Relaxed point defects in Mg4ZnO5 (C2/m)

Each is one defect in a periodic cell, named by the atoms that it adds and removes. Nearby atoms may have rearranged, and its site needn't be the most stable one. Unless it was free, the lattice is the bulk crystal's, which may come from another functional.

N in place of one O atom (Mg40NO49Zn10, charge +1, atomic moments summing to 1.6 μB), loosely relaxed in r2SCAN:
100
Lattice="-9.89 0 -0.0006 1.3446 7.4607 6.355 -1.3446 7.4607 -6.355" pbc="T T T"
N -7.547 7.461 -5.77
Mg -4.041 7.461 -5.075
O -5.383 5.969 -4.437
O -10.294 7.461 -4.446
O -5.384 8.952 -4.436
Mg -1.807 5.96 -3.823
Mg -6.72 7.46 -3.772
Mg -1.809 8.961 -3.823
O -3.148 4.472 -3.174
O -8.086 5.965 -3.191
O -3.135 7.46 -3.182
O -8.086 8.955 -3.191
O -3.147 10.451 -3.174
Mg -4.484 2.985 -2.541
Mg -9.433 4.471 -2.524
Mg -4.474 5.966 -2.524
Mg -9.419 7.46 -2.528
Mg -4.472 8.955 -2.525
Mg -9.432 10.451 -2.524
Mg -4.485 11.936 -2.54
O -0.906 2.98 -1.925
O -5.842 4.477 -1.929
O -0.894 5.972 -1.937
O -5.832 7.461 -1.921
O -0.894 8.95 -1.938
O -5.842 10.443 -1.929
O -0.906 11.94 -1.925
Mg -7.175 2.987 -1.286
Mg -2.221 4.484 -1.28
Mg -7.173 5.967 -1.273
Mg -2.221 7.461 -1.275
Mg -7.174 8.954 -1.272
Mg -2.221 10.437 -1.28
Mg -7.175 11.934 -1.286
O -8.498 4.471 -0.653
O -3.555 5.965 -0.654
O -8.497 7.46 -0.658
O -3.556 8.957 -0.654
O -8.498 10.45 -0.652
O -8.491 1.488 -0.645
O -3.577 2.964 -0.644
O -3.576 11.958 -0.644
O -8.49 13.433 -0.645
Zn -4.909 1.534 -0.017
Zn -0.008 2.992 -0.004
Zn -4.943 4.501 -0.002
Zn 0 5.969 -0.002
Zn -4.94 7.461 0.001
Zn 0 8.952 -0.003
Zn -4.942 10.421 -0.002
Zn -0.008 11.93 -0.003
Zn -4.909 13.388 -0.017
O -1.383 1.492 0.649
O -6.322 2.956 0.645
O -1.394 4.475 0.646
O -6.332 5.962 0.646
O -1.385 7.461 0.646
O -6.331 8.959 0.646
O -1.394 10.446 0.646
O -6.322 11.965 0.645
O -1.384 13.43 0.649
Mg -7.709 1.554 1.296
Mg -2.708 2.989 1.278
Mg -7.671 4.489 1.275
Mg -2.713 5.973 1.269
Mg -7.668 7.462 1.266
Mg -2.713 8.949 1.269
Mg -7.671 10.432 1.275
Mg -2.708 11.931 1.278
Mg -7.709 13.368 1.296
O -8.998 2.999 1.932
O -4.045 4.477 1.923
O -8.992 5.971 1.926
O -4.049 7.461 1.925
O -8.993 8.951 1.926
O -4.046 10.444 1.923
O -8.997 11.922 1.931
Mg -5.4 2.99 2.534
Mg -0.464 4.484 2.527
Mg -5.408 5.966 2.515
Mg -0.463 7.46 2.522
Mg -5.409 8.955 2.516
Mg -0.465 10.438 2.528
Mg -5.4 11.932 2.534
O -6.746 4.477 3.172
O -1.801 5.969 3.178
O -6.75 7.46 3.163
O -1.801 8.952 3.177
O -6.746 10.446 3.172
Mg -8.089 5.968 3.818
Mg -3.134 7.461 3.803
Mg -8.088 8.954 3.818
O -4.492 5.968 4.425
O 0.439 7.461 4.428
O -4.492 8.954 4.424
Mg -5.847 7.461 5.016
Mg -0.875 5.967 5.073
Mg -0.876 8.955 5.073
O -2.234 7.46 5.714
Zn 1.343 7.46 6.347

N in place of one O atom (Mg40NO49Zn10, charge +3), loosely relaxed in r2SCAN:
100
Lattice="-9.89 0 -0.0006 1.3446 7.4607 6.355 -1.3446 7.4607 -6.355" pbc="T T T"
O -7.674 7.466 -5.712
Mg -4.38 7.281 -5.264
O -2.852 8.588 -5.08
O -5.443 5.91 -4.415
O -10.338 7.463 -4.432
O -5.42 8.934 -4.445
Mg -1.719 5.873 -3.878
N -3.063 7.876 -3.915
Mg -6.793 7.454 -3.809
Mg -1.541 9.148 -3.683
O -3.152 4.523 -3.183
O -8.093 5.967 -3.171
O -8.095 8.96 -3.172
O -3.134 10.46 -3.16
Mg -9.417 4.482 -2.541
Mg -4.591 5.849 -2.506
Mg -9.394 7.454 -2.51
Mg -4.565 9.058 -2.488
Mg -9.366 10.489 -2.493
O -0.932 6.006 -1.96
O -5.783 7.456 -1.973
O -0.915 2.967 -1.883
O -5.855 4.44 -1.907
O -0.86 8.96 -1.878
O -5.86 10.467 -1.931
O -0.893 11.944 -1.919
Mg -7.176 2.988 -1.281
Mg -2.228 4.479 -1.277
Mg -7.172 5.974 -1.267
Mg -7.173 8.955 -1.264
Mg -7.177 11.937 -1.277
Mg -2.233 10.464 -1.243
Mg -2.126 7.471 -1.135
O -8.49 4.514 -0.661
O -3.533 5.998 -0.723
O -3.526 8.914 -0.722
O -8.569 1.51 -0.601
O -3.511 2.932 -0.621
O -8.482 7.462 -0.647
O -8.492 10.455 -0.639
O -3.571 11.944 -0.642
O -8.497 13.43 -0.642
Zn -4.986 1.521 -0.03
Zn -9.789 3.108 -0.05
Zn -4.963 4.484 0.012
Zn -9.848 5.998 0.019
Zn -4.935 7.458 0
Zn -9.851 8.971 0.026
Zn -4.96 10.438 0.015
Zn -0.002 11.899 -0.013
Zn -5.038 13.363 -0.046
Zn -9.813 14.827 -0.014
O -6.329 2.988 0.646
O -1.37 4.398 0.647
O -6.314 5.974 0.643
O -6.317 8.949 0.637
O -1.359 7.435 0.683
O -1.391 10.44 0.653
O -6.344 11.924 0.65
O -1.39 13.416 0.667
Mg -7.629 1.505 1.269
Mg -2.775 3.033 1.324
Mg -7.633 4.511 1.285
Mg -2.713 5.967 1.279
Mg -7.643 7.471 1.283
Mg -2.719 8.945 1.273
Mg -7.652 10.432 1.278
Mg -2.734 11.893 1.274
Mg -7.631 13.408 1.28
O -8.946 3.039 1.91
O -4.049 4.484 1.915
O -8.979 5.985 1.942
O -4.04 7.455 1.913
O -8.988 8.951 1.942
O -4.051 10.424 1.919
O -8.973 11.914 1.923
Mg -5.435 3.002 2.533
Mg -0.447 4.52 2.527
Mg -5.409 5.981 2.53
Mg -0.453 7.461 2.519
Mg -5.415 8.944 2.524
Mg -0.456 10.437 2.508
Mg -5.431 11.907 2.527
O -1.813 8.966 3.14
O -6.738 4.492 3.182
O -1.792 5.965 3.167
O -6.75 7.469 3.194
O -6.75 10.442 3.191
Mg -3.144 4.503 3.832
Mg -8.072 5.976 3.821
Mg -3.16 7.45 3.792
Mg -8.083 8.959 3.831
Mg -3.159 10.427 3.812
O -4.511 5.97 4.417
O -4.513 8.952 4.437
O 0.435 7.49 4.505
Mg -0.956 8.944 4.93
Mg -0.892 5.956 5.049
Mg -5.828 7.462 5.07
O -2.234 7.47 5.623

N in place of one O atom (Mg40NO49Zn10, atomic moments summing to 0.8 μB), loosely relaxed in r2SCAN:
100
Lattice="-9.89 0 -0.0006 1.3446 7.4607 6.355 -1.3446 7.4607 -6.355" pbc="T T T"
N -7.601 7.461 -5.743
Mg -9.039 5.973 -5.066
Mg -4.053 7.46 -5.085
Mg -9.04 8.948 -5.066
O -5.368 5.961 -4.414
O -10.347 7.461 -4.416
O -5.368 8.961 -4.415
Mg -1.81 5.968 -3.821
Mg -6.729 7.46 -3.803
Mg -1.81 8.954 -3.821
O -3.142 4.472 -3.174
O -8.089 5.966 -3.167
O -3.141 7.461 -3.172
O -8.09 8.956 -3.168
O -3.143 10.449 -3.174
Mg -4.484 2.98 -2.536
Mg -9.426 4.475 -2.528
Mg -4.479 5.967 -2.527
Mg -9.425 7.461 -2.523
Mg -4.479 8.954 -2.527
Mg -9.427 10.446 -2.528
Mg -4.483 11.942 -2.535
O -0.903 2.984 -1.934
O -5.844 4.473 -1.926
O -0.898 5.967 -1.927
O -5.842 7.461 -1.917
O -0.898 8.954 -1.927
O -5.845 10.448 -1.926
O -0.902 11.938 -1.934
Mg -7.172 2.977 -1.282
Mg -2.227 4.473 -1.276
Mg -7.173 5.964 -1.27
Mg -2.226 7.461 -1.274
Mg -7.173 8.958 -1.271
Mg -2.227 10.449 -1.276
Mg -7.172 11.945 -1.282
O -8.511 1.495 -0.659
O -3.568 2.966 -0.65
O -3.555 5.963 -0.654
O -8.499 7.461 -0.651
O -3.555 8.959 -0.655
O -8.51 13.427 -0.659
O -8.499 4.469 -0.65
O -8.499 10.453 -0.65
O -3.568 11.955 -0.65
Zn -4.932 1.464 -0.01
Zn 0 2.979 -0.002
Zn -4.941 4.469 -0.004
Zn -9.888 5.964 -0.002
Zn -4.941 7.461 -0.002
Zn -9.888 8.957 -0.002
Zn -4.942 10.453 -0.004
Zn 0 11.942 -0.002
Zn -4.932 13.458 -0.01
O -6.33 2.945 0.648
O -1.389 4.471 0.646
O -6.331 5.959 0.648
O -1.386 7.461 0.646
O -6.331 8.963 0.648
O -1.389 10.451 0.646
O -6.329 11.976 0.648
O -1.381 1.493 0.652
O -1.38 13.429 0.651
Mg -2.715 2.98 1.272
Mg -7.662 4.469 1.272
Mg -2.714 5.966 1.267
Mg -7.661 7.461 1.267
Mg -2.714 8.955 1.267
Mg -7.662 10.453 1.272
Mg -2.715 11.942 1.273
O -8.993 2.987 1.933
O -4.045 4.471 1.92
O -8.987 5.964 1.923
O -4.042 7.46 1.915
O -8.987 8.957 1.922
O -4.045 10.45 1.919
O -8.993 11.934 1.933
Mg -5.402 2.977 2.53
Mg -0.466 4.477 2.527
Mg -5.403 5.965 2.518
Mg -0.459 7.461 2.522
Mg -5.403 8.957 2.517
Mg -0.465 10.443 2.527
Mg -5.402 11.944 2.531
O -6.746 4.474 3.17
O -1.798 5.969 3.165
O -6.746 7.461 3.16
O -1.798 8.953 3.165
O -6.746 10.447 3.169
Mg -8.084 5.969 3.817
Mg -3.132 7.461 3.815
Mg -8.084 8.952 3.817
O -4.498 5.961 4.398
O 0.454 7.46 4.413
O -4.498 8.96 4.397
Mg -5.834 7.461 5.046
Mg -0.877 5.972 5.072
Mg -0.877 8.949 5.072
O -2.163 7.461 5.676
Zn 1.342 7.461 6.349

N in place of one O atom (Mg40NO49Zn10, charge +2, atomic moments summing to 2.4 μB), loosely relaxed in r2SCAN:
100
Lattice="-9.89 0 -0.0006 1.3446 7.4607 6.355 -1.3446 7.4607 -6.355" pbc="T T T"
O -7.678 7.46 -5.704
Mg -4.126 7.465 -5.185
Mg -9.008 5.965 -5.079
Mg -9.009 8.956 -5.078
O -5.371 5.98 -4.429
O -10.385 7.46 -4.411
O -5.375 8.944 -4.431
Mg -1.767 9.053 -3.851
Mg -1.764 5.866 -3.846
Mg -6.75 7.461 -3.826
O -3.143 4.443 -3.182
O -8.088 5.967 -3.182
N -3.143 7.46 -3.182
O -8.089 8.953 -3.182
O -3.143 10.477 -3.182
Mg -9.419 4.463 -2.54
Mg -4.519 5.867 -2.514
Mg -9.426 7.459 -2.539
Mg -4.523 9.053 -2.519
Mg -9.421 10.456 -2.54
O -5.792 7.46 -1.955
O -0.894 2.98 -1.927
O -5.852 4.456 -1.927
O -0.911 5.976 -1.933
O -0.915 8.94 -1.935
O -5.852 10.464 -1.926
O -0.895 11.94 -1.924
Mg -7.171 2.975 -1.287
Mg -2.221 4.464 -1.287
Mg -7.167 5.964 -1.287
Mg -7.168 8.955 -1.286
Mg -2.222 10.456 -1.288
Mg -7.172 11.945 -1.285
Mg -2.159 7.455 -1.18
O -8.504 4.477 -0.657
O -3.555 5.969 -0.671
O -8.498 7.46 -0.661
O -3.553 8.944 -0.677
O -8.505 10.442 -0.657
O -8.509 1.491 -0.644
O -3.565 2.979 -0.646
O -3.564 11.942 -0.645
O -8.509 13.429 -0.644
Zn -4.963 1.497 -0.011
Zn -9.88 2.993 -0.022
Zn -4.95 4.467 0.01
Zn -9.867 5.962 0
Zn -4.945 7.46 -0.001
Zn -9.868 8.958 -0.001
Zn -4.95 10.453 0.009
Zn -9.88 11.927 -0.021
Zn -4.962 13.424 -0.01
O -6.326 2.983 0.646
O -1.377 4.481 0.636
O -6.322 5.968 0.634
O -6.322 8.95 0.634
O -1.378 10.438 0.635
O -6.326 11.939 0.647
O -1.386 1.49 0.66
O -1.37 7.46 0.669
O -1.388 13.437 0.667
Mg -2.72 2.995 1.277
Mg -7.659 4.484 1.276
Mg -2.718 5.967 1.291
Mg -7.66 7.46 1.276
Mg -2.717 8.953 1.29
Mg -7.659 10.436 1.275
Mg -2.719 11.925 1.278
O -8.979 3.003 1.917
O -4.047 4.479 1.917
O -8.987 5.973 1.914
O -4.046 7.46 1.911
O -8.987 8.947 1.913
O -4.047 10.441 1.914
O -8.979 11.917 1.916
Mg -5.413 2.996 2.53
Mg -0.45 4.502 2.526
Mg -5.405 5.972 2.531
Mg -0.449 7.46 2.536
Mg -5.405 8.948 2.53
Mg -0.45 10.418 2.525
Mg -5.411 11.925 2.53
O -6.744 4.481 3.173
O -1.798 5.971 3.173
O -6.743 7.46 3.173
O -1.799 8.949 3.172
O -6.743 10.44 3.172
Mg -3.147 4.502 3.82
Mg -8.082 5.972 3.814
Mg -3.148 7.46 3.809
Mg -8.081 8.948 3.814
Mg -3.147 10.418 3.819
O -4.499 5.973 4.432
O 0.449 7.46 4.434
O -4.499 8.947 4.431
Mg -0.88 5.968 5.055
Mg -5.827 7.46 5.069
Mg -0.88 8.954 5.053
O -2.227 7.461 5.676
Zn -8.54 7.459 6.342

N in place of one O atom (Mg80NO99Zn20, charge -1), relaxed in r2SCAN:
200
Lattice="-2.6892 0 -12.71 8.5454 -7.4607 -6.3544 -8.5454 -7.4607 6.3544" pbc="T T T"
O 4.053 -7.46 -15.881
Mg 2.718 -8.954 -15.238
Mg 2.718 -5.966 -15.238
O 1.355 -10.437 -14.647
O 1.357 -7.46 -14.642
O 1.355 -4.483 -14.647
Mg 0.038 -11.942 -13.984
Mg 0.033 -8.953 -13.983
Mg 4.973 -7.46 -13.982
Mg 0.033 -5.967 -13.983
Mg 0.038 -2.978 -13.984
O -1.327 -13.407 -13.379
O -1.3 -10.436 -13.368
O 3.642 -8.953 -13.359
O -1.297 -7.46 -13.365
O 3.642 -5.967 -13.359
O -1.3 -4.484 -13.368
O -1.327 -1.513 -13.38
Zn -2.676 -11.94 -12.709
Zn 2.254 -10.464 -12.707
Zn -2.681 -8.957 -12.713
Zn 2.254 -7.46 -12.706
Zn -2.681 -5.963 -12.713
Zn 2.254 -4.456 -12.707
Zn -2.676 -2.98 -12.709
O 0.861 -11.883 -12.052
O 0.87 -8.942 -12.056
O 5.811 -7.46 -12.054
O 0.87 -5.979 -12.056
O 0.861 -3.038 -12.052
Mg -0.457 -10.444 -11.434
Mg 4.483 -8.955 -11.434
Mg -0.456 -7.46 -11.436
Mg 4.483 -5.966 -11.434
Mg -0.458 -4.477 -11.434
O -1.786 -11.936 -10.778
O 3.162 -10.438 -10.772
O -1.783 -8.952 -10.783
O 3.161 -7.46 -10.776
O -1.783 -5.969 -10.783
O 3.161 -4.483 -10.772
O -1.786 -2.985 -10.778
Mg -3.143 -13.429 -10.181
Mg -3.147 -10.446 -10.181
Mg 1.797 -8.953 -10.18
Mg -3.147 -7.46 -10.181
Mg 6.741 -7.46 -10.18
Mg 1.797 -5.967 -10.18
Mg -3.147 -4.475 -10.181
Mg -3.143 -1.491 -10.181
O -4.488 -11.936 -9.531
O 0.459 -10.437 -9.523
O -4.481 -8.956 -9.546
O 5.403 -8.95 -9.532
O 0.462 -7.46 -9.531
O -4.481 -5.965 -9.546
O 5.403 -5.971 -9.532
O 0.459 -4.484 -9.523
O -4.488 -2.985 -9.531
Mg -0.879 -11.938 -8.886
Mg -5.832 -10.435 -8.881
Mg -0.88 -8.951 -8.883
Mg -5.829 -7.46 -8.881
Mg 4.065 -7.46 -8.884
Mg -0.88 -5.969 -8.883
Mg -5.832 -4.485 -8.88
Mg -0.879 -2.983 -8.886
O -2.248 -13.426 -8.276
O -2.245 -10.444 -8.283
O -7.191 -8.973 -8.345
O 2.705 -8.95 -8.281
O -2.227 -7.46 -8.293
O 7.644 -7.46 -8.286
O 2.705 -5.97 -8.281
O -7.191 -5.947 -8.345
O -2.245 -4.477 -8.282
O -2.248 -1.494 -8.276
Mg -3.579 -11.931 -7.626
Mg 1.374 -10.443 -7.628
Mg -3.577 -8.95 -7.628
Mg -8.5 -7.46 -7.619
Mg 1.376 -7.46 -7.629
Mg -3.578 -5.971 -7.628
Mg 1.374 -4.477 -7.628
Mg -3.579 -2.99 -7.626
O 0.042 -11.929 -6.997
O -4.911 -10.434 -7.003
O 0.049 -8.95 -7.006
O -4.836 -7.46 -7.04
O 4.992 -7.46 -7.007
O 0.049 -5.97 -7.006
O -4.912 -4.486 -7.003
O 0.042 -2.991 -6.998
Zn -1.345 -13.425 -6.358
Zn -1.345 -10.444 -6.353
Zn 3.607 -8.955 -6.356
Zn -11.21 -7.46 -6.353
Zn -1.348 -7.46 -6.357
Zn 3.607 -5.966 -6.356
Zn -1.345 -4.476 -6.353
Zn -1.345 -1.495 -6.358
Zn -6.351 -8.869 -6.327
Zn -6.352 -6.051 -6.326
O -2.735 -11.935 -5.7
O 2.214 -10.439 -5.702
O -2.717 -8.955 -5.7
N -7.632 -7.46 -5.724
O 2.217 -7.46 -5.702
O -2.717 -5.966 -5.7
O 2.214 -4.482 -5.702
O -2.735 -2.986 -5.7
Mg 0.885 -11.934 -5.079
Mg -4.069 -10.435 -5.081
Mg 0.886 -8.951 -5.08
Mg -8.968 -8.927 -5.094
Mg -4.067 -7.46 -5.085
Mg 5.836 -7.46 -5.079
Mg -8.968 -5.994 -5.094
Mg 0.886 -5.969 -5.081
Mg -4.069 -4.485 -5.081
Mg 0.885 -2.987 -5.079
O -0.447 -13.427 -4.428
O -0.44 -10.443 -4.425
O -5.343 -8.974 -4.385
O 4.504 -8.95 -4.427
O -10.355 -7.46 -4.412
O -0.437 -7.46 -4.425
O 4.504 -5.971 -4.427
O -5.343 -5.947 -4.385
O -0.44 -4.478 -4.425
O -0.447 -1.494 -4.428
Mg -1.805 -11.935 -3.824
Mg -6.745 -10.437 -3.827
Mg 3.143 -10.445 -3.826
Mg -1.803 -8.952 -3.824
Mg -6.744 -7.46 -3.841
Mg 3.143 -7.46 -3.826
Mg -1.803 -5.968 -3.824
Mg -6.745 -4.483 -3.827
Mg 3.143 -4.476 -3.826
Mg -1.805 -2.986 -3.824
O 1.798 -11.929 -3.186
O -3.132 -10.451 -3.172
O 1.804 -8.95 -3.18
O -3.127 -7.46 -3.172
O 1.804 -5.97 -3.18
O -3.132 -4.469 -3.172
O 1.798 -2.991 -3.186
O -8.089 -8.97 -3.143
O -8.089 -5.95 -3.144
Mg 0.464 -13.428 -2.533
Mg -4.478 -11.936 -2.531
Mg 0.465 -10.446 -2.531
Mg -4.475 -8.953 -2.528
Mg -9.42 -7.46 -2.534
Mg 0.467 -7.46 -2.531
Mg -4.475 -5.967 -2.528
Mg 0.465 -4.475 -2.531
Mg -4.478 -2.984 -2.53
Mg 0.464 -1.493 -2.533
O -0.901 -11.934 -1.933
O -5.839 -10.453 -1.916
O -0.893 -8.952 -1.93
O -5.839 -7.46 -1.914
O -0.893 -5.968 -1.93
O -5.839 -4.467 -1.916
O -0.901 -2.986 -1.934
Mg -2.219 -13.43 -1.274
Mg -2.221 -10.448 -1.277
Mg -7.171 -8.955 -1.274
Mg -2.221 -7.46 -1.277
Mg -7.171 -5.966 -1.274
Mg -2.221 -4.473 -1.277
Mg -2.219 -1.49 -1.274
O -3.55 -11.942 -0.654
O -3.546 -8.955 -0.656
O -3.546 -5.965 -0.656
O -3.55 -2.978 -0.654
O -8.504 -7.46 -0.644
Zn -4.94 -10.448 -0.002
Zn -4.939 -7.46 -0.006
Zn -4.94 -4.473 -0.002
O -1.382 -10.448 0.648
O -1.379 -7.46 0.646
O -1.382 -4.473 0.648
O -1.389 -13.43 0.654
O -6.335 -8.955 0.652
O -6.335 -5.965 0.652
O -1.389 -1.491 0.654
Mg -2.711 -11.938 1.274
Mg -2.711 -8.953 1.272
Mg -7.661 -7.46 1.275
Mg -2.711 -5.967 1.272
Mg -2.711 -2.982 1.274
O -4.04 -10.453 1.911
O -4.039 -7.46 1.906
O -4.04 -4.468 1.911
Mg -5.404 -8.953 2.524
Mg -5.404 -5.968 2.524
O -6.751 -7.46 3.169
